Relaxed point defects in In4AsP3 (Amm2)

Each is one defect in a periodic cell, named by the atoms that it adds and removes. Nearby atoms may have rearranged, and its site needn't be the most stable one. Unless it was free, the lattice is the bulk crystal's, which may come from another functional.

One In vacancy (As6In23P18, charge +1), relaxed in r2SCAN+rVV10:
47
Lattice="8.391 -4.1958 5.935 8.391 -4.1958 -5.935 8.391 8.3916 0" pbc="T T T"
P 8.369 -2.287 -4.618
P 12.599 -2.089 -4.566
P 16.737 2.273 -4.585
P 12.573 2.102 -4.546
In 6.277 -2.196 -3.102
In 10.495 -2.171 -3.101
In 14.75 -2.119 -3.098
In 14.653 2.169 -3.074
In 18.881 2.175 -3.094
In 10.495 2.251 -3.064
P 14.75 -4.185 -1.602
As 6.402 -0.031 -1.614
As 10.509 0.035 -1.625
As 14.736 0.021 -1.574
As 18.926 -0.033 -1.633
P 10.522 4.437 -1.626
P 10.518 -4.189 -1.548
P 14.676 4.197 -1.542
In 16.855 -4.277 -0.14
In 8.392 -4.181 -0.096
In 12.668 -4.157 -0.125
In 12.564 4.206 -0.083
In 8.447 4.284 -0.125
In 4.357 0.01 -0.042
In 8.491 -0.031 0.042
In 12.61 0 -0.028
In 16.866 0.016 -0.021
In 20.963 0.036 0.009
P 12.583 -6.223 1.398
P 4.223 -2.084 1.401
P 12.629 -2.116 1.4
P 16.845 -2.143 1.354
P 12.635 2.12 1.423
P 8.453 2.158 1.374
P 16.857 2.153 1.438
P 8.505 -2.159 1.467
In 14.743 -2.06 2.812
In 6.388 -2.068 2.867
In 10.529 1.909 2.875
In 14.755 2.071 2.892
In 18.942 2.506 2.929
In 10.625 -2.623 3.012
P 10.54 -0.249 4.321
P 14.722 -0.009 4.368
As 14.816 4.208 4.53
As 8.574 -4.205 5.835
In 12.593 0.007 5.815

One In vacancy (As6In23P18, charge +3), loosely relaxed in r2SCAN+rVV10:
47
Lattice="8.391 -4.1958 5.935 8.391 -4.1958 -5.935 8.391 8.3916 0" pbc="T T T"
P 8.395 -2.293 -4.636
P 12.604 -2.087 -4.553
P 16.777 2.287 -4.611
P 12.573 2.097 -4.529
In 6.326 -2.256 -3.078
In 10.498 -2.188 -3.106
In 14.726 -2.124 -3.075
In 10.49 2.105 -3.059
In 14.672 2.192 -3.107
In 18.868 2.185 -3.084
As 6.341 -0.036 -1.673
P 10.516 -4.189 -1.554
P 14.705 -4.173 -1.557
As 10.513 -0.039 -1.589
As 14.757 0.033 -1.627
As 18.951 0.039 -1.589
P 10.529 4.182 -1.501
P 14.722 4.167 -1.516
In 16.782 -4.261 -0.096
In 8.448 -4.207 -0.093
In 12.606 -4.17 -0.115
In 16.835 -0.051 -0.055
In 12.663 0.051 -0.08
In 12.647 4.167 -0.055
In 8.403 4.27 -0.074
In 8.417 0.05 -0.049
In 21.021 0.02 0.013
In 4.586 -0.051 0.195
P 12.626 -6.228 1.42
P 16.812 -2.157 1.395
P 8.379 -2.105 1.391
P 12.667 -2.086 1.369
P 12.632 2.102 1.445
P 16.787 2.1 1.406
P 8.422 2.158 1.396
P 12.631 6.224 1.472
In 10.531 -1.69 2.588
In 18.9 1.737 2.665
In 14.736 -2.019 2.858
In 10.509 2.087 2.867
In 14.725 2.057 2.917
In 6.364 -2.071 2.96
P 10.513 0.013 4.413
P 14.721 -0.001 4.389
As 14.865 4.189 4.53
As 8.602 -4.201 5.823
In 12.638 0.017 5.841

One In vacancy (As6In23P18, charge -1, atomic moments summing to 1.1 μB), loosely relaxed in r2SCAN+rVV10:
47
Lattice="8.391 -4.1958 5.935 8.391 -4.1958 -5.935 8.391 8.3916 0" pbc="T T T"
P 16.773 2.353 -4.712
P 8.412 -2.177 -4.598
P 12.6 -2.105 -4.54
P 12.62 2.098 -4.501
In 18.766 2.133 -3.151
In 6.324 -2.17 -3.106
In 10.481 -2.166 -3.095
In 14.812 2.119 -3.127
In 10.512 2.153 -3.052
In 14.694 -2.147 -3.049
P 10.491 -4.217 -1.563
As 6.225 -0.025 -1.554
As 10.477 -0.001 -1.556
As 18.962 0.026 -1.567
P 14.693 4.176 -1.564
P 14.689 -4.211 -1.548
As 14.703 0.006 -1.546
P 10.474 4.217 -1.53
In 8.393 -4.188 -0.077
In 12.585 -4.212 -0.07
In 16.793 -4.236 -0.06
In 4.023 -0.031 -0.054
In 12.593 4.204 -0.079
In 8.355 -0.005 -0.005
In 12.599 -0.016 0.014
In 16.84 -0.012 -0.017
In 21.108 0.011 -0.012
In 8.393 4.302 0.019
P 8.412 -2.104 1.432
P 12.561 -2.127 1.449
P 16.791 -2.111 1.436
P 8.398 2.119 1.412
P 12.617 2.119 1.44
P 16.792 2.107 1.429
P 12.584 6.277 1.444
P 12.547 -6.275 1.465
In 6.32 -2.135 2.918
In 14.678 -2.066 2.888
In 10.5 2.056 2.884
In 14.721 2.116 2.947
In 10.478 -2.202 2.987
In 18.832 2.172 2.989
P 10.488 -0.013 4.376
P 14.707 0.002 4.405
As 15.003 4.207 4.559
As 10.027 -4.179 4.673
In 12.585 0.01 5.859

One In vacancy (As6In23P18, charge -3), relaxed in r2SCAN+rVV10:
47
Lattice="8.391 -4.1958 5.935 8.391 -4.1958 -5.935 8.391 8.3916 0" pbc="T T T"
P 8.401 -2.293 -4.666
P 16.801 2.339 -4.726
P 12.572 -2.107 -4.511
P 12.614 2.116 -4.526
In 18.777 2.126 -3.154
In 14.814 2.152 -3.155
In 6.398 -2.112 -3.138
In 10.385 -2.131 -3.122
In 14.67 -2.155 -3.035
In 10.519 2.151 -3.049
P 10.493 -4.201 -1.569
As 14.688 0.03 -1.557
P 10.484 4.222 -1.552
P 14.694 4.208 -1.573
P 14.704 -4.23 -1.542
As 6.245 -0.016 -1.53
As 10.475 -0.005 -1.542
As 18.909 0.026 -1.548
In 8.395 -4.188 -0.072
In 12.59 -4.223 -0.071
In 4.034 -0.013 -0.093
In 21.12 0.013 -0.118
In 12.592 4.217 -0.078
In 16.783 -4.287 0.024
In 8.358 -0.018 0.012
In 12.583 -0.007 0.007
In 16.799 0.028 0
In 8.398 4.297 0.005
P 4.206 -2.089 1.431
P 12.57 -2.122 1.445
P 16.794 -2.091 1.428
P 8.385 2.113 1.427
P 12.596 2.116 1.435
P 20.978 2.084 1.432
P 8.394 -2.115 1.465
P 16.786 2.123 1.451
In 14.69 -2.063 2.901
In 10.485 2.051 2.905
In 6.273 -2.222 2.973
In 10.487 -2.231 3.003
In 14.679 2.201 2.974
In 18.901 2.207 2.966
P 10.475 -0.03 4.397
P 14.699 0.021 4.387
As 15.043 4.181 4.626
As 10.104 -4.224 4.658
In 12.59 -0.002 5.871

One In vacancy (As6In23P18, charge +2, atomic moments summing to 0.4 μB), relaxed in r2SCAN+rVV10:
47
Lattice="8.391 -4.1958 5.935 8.391 -4.1958 -5.935 8.391 8.3916 0" pbc="T T T"
P 8.391 -2.289 -4.643
P 12.6 -2.09 -4.567
P 16.757 2.289 -4.609
P 12.584 2.104 -4.529
In 6.323 -2.222 -3.091
In 10.5 -2.179 -3.11
In 14.729 -2.133 -3.091
In 10.499 2.163 -3.062
In 14.674 2.175 -3.082
In 18.876 2.183 -3.099
P 10.517 -4.189 -1.555
P 14.723 -4.183 -1.579
As 6.384 -0.036 -1.637
As 10.508 -0.011 -1.601
As 14.745 0.017 -1.597
As 18.94 0.013 -1.613
P 14.702 4.183 -1.529
P 10.523 4.269 -1.541
In 16.815 -4.259 -0.119
In 8.423 -4.191 -0.096
In 12.633 -4.163 -0.119
In 12.633 0.028 -0.052
In 12.614 4.188 -0.059
In 8.412 4.273 -0.09
In 4.402 -0.011 0.012
In 8.458 0.009 0.012
In 16.853 -0.016 -0.037
In 20.988 0.026 0.015
P 12.626 -6.223 1.409
P 4.225 -2.109 1.419
P 8.442 -2.132 1.435
P 12.662 -2.099 1.383
P 16.834 -2.146 1.377
P 12.637 2.111 1.436
P 16.81 2.129 1.421
P 8.433 2.158 1.39
In 10.582 -2.141 2.844
In 14.748 -2.047 2.842
In 18.921 2.057 2.805
In 6.363 -2.063 2.9
In 10.519 2.014 2.865
In 14.734 2.064 2.913
P 10.527 -0.078 4.372
P 14.715 -0.008 4.382
As 14.837 4.206 4.528
As 8.604 -4.201 5.8
In 12.615 0.02 5.839

One In vacancy (As6In23P18, charge -2, atomic moments summing to 0.6 μB), relaxed in r2SCAN+rVV10:
47
Lattice="8.391 -4.1958 5.935 8.391 -4.1958 -5.935 8.391 8.3916 0" pbc="T T T"
P 8.361 -2.259 -4.667
P 16.793 2.349 -4.733
P 12.569 -2.112 -4.532
P 12.618 2.105 -4.511
In 18.773 2.127 -3.157
In 10.403 -2.171 -3.141
In 6.368 -2.113 -3.117
In 14.673 -2.145 -3.051
In 14.82 2.151 -3.149
In 10.518 2.149 -3.046
P 10.484 -4.209 -1.569
As 10.481 -0.022 -1.563
As 14.698 0.027 -1.562
As 18.934 0.024 -1.559
P 14.691 4.204 -1.571
P 14.691 -4.205 -1.546
As 6.243 -0.005 -1.524
P 10.486 4.216 -1.542
In 8.388 -4.186 -0.074
In 12.582 -4.213 -0.071
In 4.032 -0.03 -0.094
In 12.596 4.208 -0.076
In 16.778 -4.264 -0.01
In 8.374 -0.013 0.003
In 12.6 -0.012 0.008
In 16.818 0.012 -0.007
In 21.099 0.023 -0.042
In 8.408 4.295 0.018
P 4.202 -2.1 1.437
P 12.568 -2.119 1.449
P 16.797 -2.096 1.431
P 8.396 2.112 1.426
P 16.806 2.117 1.443
P 12.566 -6.283 1.455
P 8.411 -2.109 1.453
P 12.613 2.119 1.451
In 6.302 -2.156 2.945
In 14.691 -2.064 2.893
In 10.495 2.042 2.906
In 10.49 -2.237 3.005
In 14.73 2.132 2.96
In 18.889 2.207 2.995
P 10.475 -0.034 4.391
P 14.706 0.007 4.408
As 14.984 4.203 4.588
As 10.059 -4.214 4.677
In 12.58 0.002 5.866

One As vacancy (As5In24P18, charge +1), relaxed in r2SCAN+rVV10:
47
Lattice="8.391 -4.1958 5.935 8.391 -4.1958 -5.935 8.391 8.3916 0" pbc="T T T"
P 8.453 -2.156 -4.566
P 12.539 -2.147 -4.56
P 12.6 2.084 -4.488
P 16.821 2.129 -4.547
In 6.352 -2.172 -3.073
In 14.646 -2.167 -3.075
In 10.493 2.147 -3.052
In 14.723 2.147 -3.069
In 10.491 -2.095 -3.037
In 18.87 2.085 -3.03
P 10.485 -4.198 -1.559
As 14.71 -0.013 -1.56
P 14.672 -4.188 -1.524
As 6.076 -0.056 -1.523
As 10.431 0.032 -1.512
As 18.954 -0.019 -1.488
P 10.492 4.197 -1.489
P 14.691 4.18 -1.533
In 0.507 -0.034 -0.173
In 12.557 -4.204 -0.082
In 3.742 -0.043 -0.131
In 16.798 4.168 -0.089
In 16.751 -4.216 -0.029
In 8.262 0.017 -0.024
In 12.595 0.041 -0.025
In 16.819 -0.026 0.025
In 21.113 -0.009 0.018
In 8.376 4.2 -0.024
In 12.608 4.199 -0.033
P 8.333 -2.123 1.408
P 12.613 -2.106 1.413
P 8.371 2.097 1.441
P 12.547 6.31 1.407
P 12.602 -6.258 1.457
P 16.767 -2.123 1.465
P 12.595 2.112 1.456
P 16.777 2.123 1.467
In 10.47 -1.757 2.67
In 14.678 -2.087 2.946
In 6.248 -2.04 2.895
In 18.885 1.97 2.873
In 10.48 2.07 2.893
In 14.672 2.088 2.941
P 10.479 0.012 4.449
P 14.684 0 4.413
As 14.906 4.239 4.432
In 12.608 -0.016 5.9

One As vacancy (As5In24P18, charge -1), relaxed in r2SCAN+rVV10:
47
Lattice="8.391 -4.1958 5.935 8.391 -4.1958 -5.935 8.391 8.3916 0" pbc="T T T"
P 12.553 -2.086 -4.474
P 12.579 2.076 -4.531
P 16.797 2.062 -4.457
P 8.396 -2.083 -4.448
In 6.241 -2.087 -3.053
In 14.697 -2.129 -3.067
In 14.673 2.116 -3.054
In 10.492 2.322 -3.058
In 10.48 -2.027 -2.977
In 18.876 2.017 -2.971
P 10.488 -4.196 -1.564
P 14.753 -4.201 -1.578
P 14.619 4.201 -1.58
P 10.484 4.525 -1.644
As 18.97 -0.155 -1.495
As 14.685 -0.004 -1.519
As 10.402 0.162 -1.519
As 5.932 -0.017 -1.441
In 12.64 -4.18 -0.141
In 16.847 -4.244 -0.067
In 8.43 4.237 -0.097
In 12.52 4.241 -0.076
In 16.725 4.207 -0.138
In 8.214 0.025 -0.032
In 12.548 0.036 0.006
In 16.835 -0.017 0.022
In 21.172 -0.018 -0.032
In 0.577 -0.026 0.093
In 3.605 -0.032 0.092
P 12.587 -6.263 1.354
P 8.395 -2.105 1.354
P 12.598 -2.106 1.366
P 16.775 -2.131 1.444
P 8.399 2.128 1.404
P 12.591 2.144 1.446
P 16.789 2.143 1.392
P 12.581 6.259 1.496
In 10.51 -2.63 2.807
In 18.897 2.64 2.819
In 6.353 -2.099 2.876
In 14.639 -2.116 2.903
In 10.489 1.86 2.893
In 14.719 2.106 2.903
P 10.502 -0.317 4.319
P 14.684 -0.002 4.381
As 15.044 4.21 4.475
In 12.559 -0.047 5.845

One As vacancy (As5In24P18, charge -3), relaxed in r2SCAN+rVV10:
47
Lattice="8.391 -4.1958 5.935 8.391 -4.1958 -5.935 8.391 8.3916 0" pbc="T T T"
P 12.515 -2.242 -4.656
P 16.786 2.172 -4.553
P 8.369 -1.995 -4.45
P 12.602 2.074 -4.518
In 10.52 -2.079 -3.068
In 14.622 -2.145 -3.14
In 14.716 2.138 -3.057
In 18.868 2.1 -3.056
In 10.486 2.151 -3.051
In 6.263 -2.046 -3.023
P 10.485 -4.184 -1.564
P 14.692 -4.184 -1.577
P 10.498 4.238 -1.595
As 10.444 0.031 -1.506
As 14.703 -0.009 -1.539
As 18.956 -0.033 -1.525
P 14.677 4.21 -1.54
As 5.972 0.027 -1.434
In 3.378 -0.284 -0.394
In 12.601 -4.171 -0.076
In 16.81 -4.156 -0.083
In 21.157 -0.031 -0.06
In 0.511 0.184 -0.068
In 8.421 4.24 -0.078
In 8.387 -4.163 -0.048
In 8.239 0.008 -0.041
In 12.584 -0.046 0.037
In 12.554 4.171 -0.05
In 16.859 0.063 0.051
P 12.637 -6.311 1.345
P 8.421 -2.066 1.418
P 16.75 -2.076 1.442
P 8.397 2.126 1.405
P 12.554 6.29 1.396
P 12.476 -2.131 1.481
P 12.637 2.092 1.463
P 16.958 2.173 1.519
In 6.291 -2.08 2.83
In 14.613 -2.11 2.885
In 10.499 2.003 2.904
In 14.79 2.082 2.89
In 19.162 2.418 3.135
In 10.384 -2.533 3.186
P 10.493 -0.071 4.357
P 14.686 -0.002 4.386
As 14.97 4.213 4.421
In 12.559 -0.049 5.873

One As vacancy (As5In24P18, charge +2, atomic moments summing to 0.4 μB), relaxed in r2SCAN+rVV10:
47
Lattice="8.391 -4.1958 5.935 8.391 -4.1958 -5.935 8.391 8.3916 0" pbc="T T T"
In 16.809 4.178 -5.898
P 8.444 -2.082 -4.536
P 12.553 -2.09 -4.537
P 12.596 2.092 -4.498
P 16.812 2.065 -4.507
In 6.338 -2.184 -3.066
In 14.668 -2.143 -3.067
In 10.495 2.145 -3.056
In 10.501 -2.115 -3.025
In 14.687 2.134 -3.049
In 18.879 2.108 -3.014
As 6.219 -0.032 -1.579
P 10.49 -4.195 -1.55
P 14.673 -4.177 -1.539
As 10.46 0.023 -1.53
As 14.699 -0.008 -1.546
As 18.916 -0.021 -1.514
P 10.496 4.194 -1.495
P 14.696 4.179 -1.537
In 12.572 -4.203 -0.089
In 16.751 -4.174 -0.06
In 8.379 4.174 -0.052
In 12.612 4.171 -0.054
In 16.796 4.173 -0.093
In 4.149 -0.024 0.015
In 8.337 0.005 -0.008
In 12.581 0.02 -0.014
In 16.804 -0.007 0.011
In 21.029 -0.003 0.015
P 12.618 -6.258 1.439
P 8.346 -2.133 1.411
P 12.619 -2.123 1.418
P 16.784 -2.103 1.446
P 8.379 2.093 1.431
P 12.591 2.098 1.441
P 12.549 6.265 1.421
P 16.778 2.13 1.453
In 10.481 -1.789 2.686
In 18.895 1.904 2.802
In 14.699 -2.05 2.909
In 6.264 -2.013 2.882
In 10.48 2.063 2.878
In 14.671 2.051 2.905
P 10.482 0.008 4.436
P 14.687 0.002 4.408
As 14.755 4.226 4.367
In 12.605 0.014 5.877

One As vacancy (As5In24P18, charge -2, atomic moments summing to 0.5 μB), relaxed in r2SCAN+rVV10:
47
Lattice="8.391 -4.1958 5.935 8.391 -4.1958 -5.935 8.391 8.3916 0" pbc="T T T"
P 8.388 -2.132 -4.505
P 12.555 -2.053 -4.477
P 16.801 2.049 -4.477
P 12.602 2.105 -4.522
In 6.239 -2.084 -3.081
In 14.682 -2.137 -3.056
In 10.493 2.242 -3.055
In 10.458 -2.05 -3.008
In 14.696 2.128 -3.048
In 18.901 2.057 -3.017
P 10.489 -4.193 -1.569
P 14.725 -4.217 -1.573
P 14.65 4.218 -1.572
P 10.482 4.39 -1.629
As 18.979 -0.09 -1.511
As 5.964 -0.014 -1.453
As 14.683 -0.002 -1.528
As 10.396 0.102 -1.511
In 8.36 -4.173 -0.101
In 12.62 -4.19 -0.107
In 16.835 -4.245 -0.072
In 8.426 4.199 -0.091
In 12.533 4.238 -0.085
In 0.587 -0.094 -0.023
In 8.225 -0.03 0.004
In 12.549 0.016 0.006
In 16.835 -0.016 0
In 21.161 0.024 -0.015
In 3.569 0.092 -0.045
P 12.526 -6.262 1.408
P 4.184 -2.054 1.401
P 8.478 -2.125 1.438
P 12.591 -2.105 1.382
P 16.78 -2.133 1.427
P 8.385 2.103 1.414
P 12.583 2.141 1.432
P 16.778 2.12 1.377
In 6.336 -2.097 2.83
In 14.65 -2.113 2.889
In 10.485 1.936 2.9
In 14.716 2.098 2.883
In 10.615 -2.618 3.022
In 18.807 2.573 2.98
P 10.506 -0.194 4.336
P 14.685 -0.001 4.377
As 15.005 4.212 4.447
In 12.564 -0.003 5.854

One As vacancy (As5In24P18, charge -4, atomic moments summing to 0.6 μB), relaxed in r2SCAN+rVV10:
47
Lattice="8.391 -4.1958 5.935 8.391 -4.1958 -5.935 8.391 8.3916 0" pbc="T T T"
P 12.562 -2.188 -4.591
P 16.804 2.206 -4.598
P 8.378 -2.093 -4.516
P 12.597 2.093 -4.508
In 6.284 -2.056 -3.063
In 10.495 -2.105 -3.088
In 14.644 -2.143 -3.09
In 18.871 2.128 -3.09
In 14.744 2.151 -3.085
In 10.489 2.16 -3.032
P 10.488 -4.185 -1.552
P 14.697 -4.206 -1.554
P 14.676 4.216 -1.553
P 10.489 4.259 -1.597
As 6.094 0.018 -1.451
As 10.458 0.005 -1.526
As 14.682 0.012 -1.545
As 18.918 0 -1.539
In 3.55 -0.149 -0.382
In 16.822 -4.194 -0.057
In 8.425 4.238 -0.065
In 12.548 4.191 -0.061
In 8.375 -4.171 -0.043
In 12.603 -4.196 -0.044
In 12.575 -0.075 0.035
In 8.297 -0.022 -0.013
In 16.813 0.045 0.021
In 21.087 0.006 -0.039
P 4.189 -2.077 1.385
P 16.762 -2.086 1.436
P 8.399 2.116 1.421
P 12.594 2.086 1.433
P 20.958 2.085 1.413
P 8.444 -2.092 1.456
P 12.476 -2.144 1.508
P 16.885 2.14 1.48
In 6.291 -2.115 2.847
In 14.632 -2.106 2.889
In 10.494 2.017 2.923
In 14.734 2.091 2.872
In 19.007 2.529 3.202
In 10.415 -2.594 3.262
P 10.5 -0.071 4.366
P 14.684 0.002 4.388
As 14.876 4.186 4.438
In 8.973 -4.072 5.629
In 12.562 -0.031 5.887

One P vacancy (As6In24P17, charge +1), relaxed in r2SCAN+rVV10:
47
Lattice="8.391 -4.1958 5.935 8.391 -4.1958 -5.935 8.391 8.3916 0" pbc="T T T"
P 8.401 -2.095 -4.522
P 12.584 -2.067 -4.525
P 12.562 2.087 -4.509
P 16.78 2.086 -4.544
In 10.494 -2.062 -3.063
In 14.702 -2.098 -3.103
In 14.685 2.138 -3.083
In 18.858 2.151 -3.072
In 6.324 -2.085 -3.039
In 10.471 2.136 -3.01
P 10.543 -4.151 -1.561
As 14.72 0.016 -1.566
P 14.703 -4.127 -1.532
As 10.457 -0.005 -1.474
As 18.904 0.048 -1.534
P 10.496 4.228 -1.543
P 14.665 4.219 -1.549
As 6.459 -0.072 -1.376
In 16.805 3.932 -0.271
In 16.826 -4.193 -0.061
In 4.18 0.105 -0.133
In 8.406 4.13 -0.065
In 12.604 -4.177 -0.017
In 12.623 -0.043 -0.031
In 16.795 -0.022 -0.01
In 20.992 0.013 0.016
In 12.57 4.158 -0.049
In 8.559 -0.363 0.371
P 4.135 -2.038 1.316
P 12.616 -6.277 1.442
P 16.777 -2.107 1.439
P 8.419 2.032 1.426
P 12.571 2.078 1.42
P 16.794 2.1 1.448
P 12.591 -2.116 1.479
In 10.249 -1.879 2.581
In 14.655 2.04 2.86
In 10.481 2.108 2.908
In 18.906 2.108 2.902
In 14.728 -2.123 2.987
In 5.945 -2.014 3.068
As 10.458 -4.018 4.215
P 10.48 0.012 4.347
P 14.698 0.004 4.4
As 14.711 4.182 4.376
In 12.582 0 5.84
In 8.463 -4.186 5.895

One P vacancy (As6In24P17, charge +3), relaxed in r2SCAN+rVV10:
47
Lattice="8.391 -4.1958 5.935 8.391 -4.1958 -5.935 8.391 8.3916 0" pbc="T T T"
In 8.39 -4.169 -5.919
P 8.395 -2.083 -4.517
P 12.55 -2.053 -4.516
P 12.587 2.105 -4.505
P 16.756 2.125 -4.509
In 6.33 -2.154 -3.072
In 10.461 -2.137 -3.069
In 14.626 -2.105 -3.075
In 10.505 2.149 -3.052
In 14.663 2.118 -3.058
In 18.842 2.115 -3.072
P 10.537 -4.187 -1.555
P 14.688 -4.139 -1.532
As 6.23 -0.034 -1.546
As 10.545 -0.024 -1.548
As 14.699 -0.001 -1.544
As 18.886 0.011 -1.54
P 10.486 4.194 -1.534
P 14.656 4.202 -1.542
In 16.792 3.732 -0.356
In 8.389 0.448 -0.287
In 16.785 -4.211 -0.052
In 12.564 4.166 -0.063
In 8.383 4.261 -0.075
In 12.593 -4.221 -0.018
In 16.79 -0.07 -0.011
In 12.625 0.044 0.001
In 20.983 -0.015 -0.016
In 4.152 0.053 0.019
P 12.633 -6.31 1.418
P 12.64 -2.09 1.385
P 16.808 -2.139 1.435
P 12.589 2.116 1.427
P 12.533 6.3 1.369
P 16.801 2.034 1.461
P 8.376 2.186 1.474
In 18.943 2.007 2.85
In 14.729 -2.061 2.883
In 14.666 2.016 2.858
In 10.511 2.105 2.867
In 5.853 -2.054 3.172
In 10.917 -2.041 3.173
As 10.453 -4.245 4.363
P 14.681 -0.007 4.394
P 10.481 0.069 4.402
As 14.718 4.142 4.375
In 12.6 0.041 5.883

One P vacancy (As6In24P17, charge -1), relaxed in r2SCAN+rVV10:
47
Lattice="8.391 -4.1958 5.935 8.391 -4.1958 -5.935 8.391 8.3916 0" pbc="T T T"
P 8.378 -2.092 -4.594
P 12.602 -2.086 -4.583
P 12.592 2.131 -4.484
P 16.783 2.12 -4.548
In 10.503 -2.651 -3.189
In 18.896 2.694 -3.167
In 6.364 -2.188 -3.042
In 14.628 -2.184 -3.037
In 10.489 1.943 -3.028
In 14.726 2.175 -3.028
As 18.878 0.336 -1.677
As 10.501 -0.33 -1.63
As 6.376 -0.008 -1.586
As 14.69 -0.007 -1.556
P 10.562 4.044 -1.48
P 14.998 4.198 -1.455
P 14.359 -4.204 -1.449
In 16.616 -4.166 -0.086
In 4.256 0.015 -0.095
In 12.756 4.164 -0.079
In 12.559 -0.053 -0.037
In 8.461 -0.047 -0.003
In 16.839 0.031 -0.049
In 20.896 0.032 -0.023
In 8.432 4.169 -0.032
In 8.919 -4.221 0.082
In 12.075 -4.224 0.091
P 4.202 -2.085 1.349
P 16.792 -2.079 1.403
P 8.382 2.072 1.447
P 12.574 2.073 1.405
P 8.389 -2.082 1.515
P 12.554 -2.08 1.497
P 16.804 2.052 1.494
P 20.979 2.052 1.517
In 6.225 -2.014 2.897
In 14.708 -2.049 2.88
In 14.672 2.031 2.876
In 10.487 2.223 2.891
In 10.472 -1.953 2.972
In 18.882 1.936 2.971
As 14.605 4.192 4.342
As 10.485 -4.201 4.369
P 14.688 -0.003 4.422
P 10.418 0.152 4.437
In 16.712 4.197 5.843
In 12.566 0.046 5.886

One P vacancy (As6In24P17, charge -3), relaxed in r2SCAN+rVV10:
47
Lattice="8.391 -4.1958 5.935 8.391 -4.1958 -5.935 8.391 8.3916 0" pbc="T T T"
P 16.679 2.075 -4.568
P 12.647 -2.073 -4.54
P 12.533 2.148 -4.536
P 8.529 -2.142 -4.419
In 6.318 -2.181 -3.11
In 14.718 -2.179 -3.043
In 10.477 2.038 -3.005
In 14.626 2.178 -3.041
In 18.585 2.663 -2.905
In 10.771 -2.725 -2.847
As 18.846 0.196 -1.653
As 10.52 -0.203 -1.62
P 14.564 -4.218 -1.487
As 6.329 -0.04 -1.548
As 14.683 -0.001 -1.544
P 10.537 4.156 -1.509
P 14.811 4.215 -1.486
In 8.927 -4.463 -0.296
In 12.115 -3.936 -0.243
In 8.409 4.167 -0.062
In 16.744 -8.371 -0.016
In 16.711 -4.274 -0.016
In 8.46 -0.093 -0.01
In 4.219 -0.006 -0.008
In 12.554 0.012 0.006
In 16.819 -0.03 -0.004
In 20.904 0.092 -0.035
In 12.659 4.269 -0.025
P 12.591 -6.162 1.354
P 8.407 -2.238 1.361
P 16.772 -2.135 1.443
P 8.433 2.054 1.41
P 12.604 2.137 1.432
P 12.592 -2.031 1.515
P 16.804 2.045 1.468
P 12.443 6.339 1.512
In 6.27 -2.02 2.819
In 14.687 -2.063 2.926
In 10.442 -2.024 2.892
In 18.93 2.016 2.88
In 10.506 2.136 2.914
In 14.71 2.055 2.896
As 10.488 -4.2 4.386
P 10.445 0.046 4.418
P 14.69 0.008 4.418
As 14.65 4.23 4.364
In 12.574 0.016 5.878

One P vacancy (As6In24P17, charge +2, atomic moments summing to 0.4 μB), relaxed in r2SCAN+rVV10:
47
Lattice="8.391 -4.1958 5.935 8.391 -4.1958 -5.935 8.391 8.3916 0" pbc="T T T"
In 8.395 -4.198 -5.927
P 8.394 -2.088 -4.524
P 12.568 -2.064 -4.516
P 12.593 2.092 -4.509
P 16.782 2.097 -4.498
In 6.316 -2.157 -3.075
In 10.472 -2.136 -3.073
In 14.648 -2.11 -3.061
In 10.494 2.147 -3.048
In 14.688 2.129 -3.045
In 18.871 2.133 -3.041
P 10.526 -4.172 -1.539
P 14.714 -4.161 -1.548
As 6.261 -0.043 -1.538
As 10.538 -0.025 -1.544
As 14.696 0.004 -1.54
As 18.887 0.011 -1.538
P 10.491 4.193 -1.533
P 14.67 4.212 -1.526
In 16.796 3.966 -0.199
In 12.612 -4.226 -0.053
In 16.8 -4.19 -0.054
In 8.403 0.233 -0.142
In 8.389 4.217 -0.073
In 12.568 4.181 -0.055
In 12.622 0.007 0.013
In 16.788 -0.025 -0.013
In 20.977 -0.001 -0.008
In 4.155 0.062 -0.023
P 12.61 -6.302 1.424
P 4.17 -2.069 1.372
P 12.609 -2.122 1.406
P 16.789 -2.11 1.437
P 12.586 2.108 1.429
P 8.385 2.146 1.471
P 16.794 2.074 1.458
In 14.705 -2.069 2.908
In 10.582 -2.044 2.924
In 14.671 2.032 2.874
In 18.914 2.033 2.878
In 10.507 2.089 2.886
In 6.084 -2.054 3.015
As 10.45 -4.202 4.349
P 10.476 0.027 4.376
P 14.683 -0.005 4.4
As 14.708 4.161 4.382
In 12.587 0.012 5.861

One P vacancy (As6In24P17, charge -2, atomic moments summing to 0.5 μB), relaxed in r2SCAN+rVV10:
47
Lattice="8.391 -4.1958 5.935 8.391 -4.1958 -5.935 8.391 8.3916 0" pbc="T T T"
P 12.637 -2.073 -4.568
P 8.457 -2.107 -4.509
P 12.558 2.135 -4.514
P 16.732 2.108 -4.54
In 6.34 -2.187 -3.076
In 10.63 -2.662 -3.043
In 14.681 -2.177 -3.041
In 10.481 1.987 -3.015
In 14.664 2.175 -3.032
In 18.736 2.709 -2.993
As 18.861 0.271 -1.657
As 10.512 -0.266 -1.612
As 6.349 -0.029 -1.562
P 14.488 -4.214 -1.485
As 14.688 -0.003 -1.546
P 10.541 4.102 -1.495
P 14.875 4.203 -1.47
In 8.914 -4.368 -0.148
In 16.675 -4.216 -0.059
In 12.119 -4.098 -0.099
In 8.455 -0.077 0.001
In 4.238 -0.002 -0.04
In 12.563 -0.022 -0.008
In 16.828 0.003 -0.018
In 20.902 0.064 -0.024
In 8.421 4.177 -0.041
In 12.686 4.224 -0.045
P 12.591 -6.245 1.437
P 8.405 -2.187 1.418
P 16.782 -2.109 1.423
P 8.414 2.065 1.426
P 12.589 2.109 1.42
P 12.577 -2.063 1.501
P 16.802 2.048 1.487
P 12.496 6.325 1.453
In 6.257 -2.026 2.842
In 14.701 -2.062 2.907
In 10.456 -2.003 2.924
In 14.691 2.044 2.89
In 18.907 1.982 2.925
In 10.498 2.184 2.904
As 10.487 -4.202 4.387
P 14.692 0.004 4.421
P 10.434 0.093 4.412
As 14.628 4.212 4.354
In 12.568 0.031 5.872
In 16.726 4.211 5.886
